Relaxed crystal structures

SrAsH (Cmcm), relaxed in r2SCAN:
{"group": "Cmcm", "cell": {"a": 4.333, "b": 13.187, "c": 4.249}, "sites": [["Sr", "4c", 0, 0.153, 0.25], ["As", "4c", 0, 0.4514, 0.25], ["H", "4c", 0, 0.7462, 0.25]]}

LaCH (C2/m), relaxed in r2SCAN:
{"group": "C2/m", "cell": {"a": 7.323, "b": 4.014, "c": 6.696, "beta": 94.89}, "sites": [["La", "4i", 0.6485, 0, 0.2447], ["C", "4i", 0.9311, 0, 0.0557], ["H", "4i", 0.6868, 0, 0.6111]]}

MoH2 (P63mc), relaxed in r2SCAN:
{"group": "P6_3mc", "cell": {"a": 3.149, "c": 4.865}, "sites": [["Mo", "2b", "1/3", "2/3", 0.25], ["H", "2b", "1/3", "2/3", 0.6236], ["H", "2a", 0, 0, 0.3469]]}

ScRhH4 (P4/mmm), relaxed in r2SCAN:
{"group": "P4/mmm", "cell": {"a": 3.273, "c": 4.338}, "sites": [["Sc", "1a", 0, 0, 0], ["Rh", "1d", 0.5, 0.5, 0.5], ["H", "4i", 0, 0.5, 0.2849]]}

Zr2NH3 (P-3m1), relaxed in r2SCAN:
{"group": "P-3m1", "cell": {"a": 3.287, "c": 5.559}, "sites": [["Zr", "2d", "1/3", "2/3", 0.233], ["N", "1a", 0, 0, 0], ["H", "2d", "1/3", "2/3", 0.6298], ["H", "1b", 0, 0, 0.5]]}

LiMo2H3 (P-3m1), relaxed in r2SCAN:
{"group": "P-3m1", "cell": {"a": 2.929, "c": 7.122}, "sites": [["Li", "1a", 0, 0, 0], ["Mo", "2d", "1/3", "2/3", 0.3459], ["H", "2d", "2/3", "1/3", 0.1964], ["H", "1b", 0, 0, 0.5]]}

YCH (C2/m), relaxed in r2SCAN:
{"group": "C2/m", "cell": {"a": 6.853, "b": 3.687, "c": 6.227, "beta": 96.34}, "sites": [["Y", "4i", 0.6526, 0, 0.2488], ["C", "4i", 0.9285, 0, 0.0614], ["H", "4i", 0.6882, 0, 0.6089]]}
